Relaxed point defects in AgF3 (C2/c)

Each is one defect in a periodic cell, named by the atoms that it adds and removes. Nearby atoms may have rearranged, and its site needn't be the most stable one. Unless it was free, the lattice is the bulk crystal's, which may come from another functional.

One F vacancy (Ag16F47, atomic moments summing to 1 μB), loosely relaxed in r2SCAN:
63
Lattice="8.8093 5.0985 -0.0272 8.8093 -5.0985 -0.0272 1.4358 5.0985 -10.1728" pbc="T T T"
Ag 14.562 2.572 -10.189
Ag 14.636 7.646 -10.211
F 8.954 0.873 -8.953
F 4.451 3.374 -8.969
F 14.861 6.205 -8.964
F 10.41 8.688 -9.042
F 11.812 1.127 -8.929
F 13.225 3.488 -8.93
F 16.149 3.649 -8.909
F 7.392 3.665 -8.866
F 8.868 6.005 -8.921
F 11.687 6.071 -8.925
F 5.98 6.219 -8.92
Ag 16.484 5.081 -7.682
Ag 12.031 7.553 -7.695
Ag 12.135 2.488 -7.621
Ag 7.633 5.105 -7.624
F 9.429 3.926 -6.569
F 9.307 -1.137 -6.388
F 4.882 1.368 -6.358
F 8.001 1.425 -6.441
F 10.92 1.538 -6.38
F 3.564 3.899 -6.449
F 15.246 4.175 -6.359
F 7.931 6.524 -6.377
F 10.796 6.688 -6.37
F 13.845 1.342 -6.333
F 12.385 3.891 -6.344
F 6.471 4.121 -6.286
Ag 9.617 2.563 -5.207
Ag 5.155 -0.021 -5.068
Ag 0.732 2.552 -5.08
Ag 5.198 5.026 -5.038
F 8.29 3.471 -4.043
F 12.732 0.882 -3.854
F 9.849 1.168 -3.91
F 8.3 -1.611 -3.829
F 11.163 -1.42 -3.828
F 3.872 0.902 -3.819
F 6.7 1.149 -3.804
F 11.147 3.68 -3.837
F 14.238 3.678 -3.816
F 9.79 6.237 -3.838
F 15.585 1.127 -3.742
F 5.375 3.588 -3.737
Ag 2.57 0.008 -2.554
Ag 11.384 0.031 -2.604
Ag 6.948 2.637 -2.632
Ag 7.038 -2.501 -2.507
F 8.374 1.662 -1.558
F 7.183 4.129 -1.462
F 11.612 1.485 -1.382
F 4.154 -1.106 -1.25
F 7.316 -1.027 -1.266
F 10.078 -0.809 -1.332
F 2.796 1.446 -1.31
F 14.556 1.704 -1.25
F 10.068 4.204 -1.331
F 8.631 -3.589 -1.205
F 12.908 -1.065 -1.242
F 5.613 1.761 -1.245
Ag 8.752 0.14 -0.102
Ag 8.797 5.083 -0.054
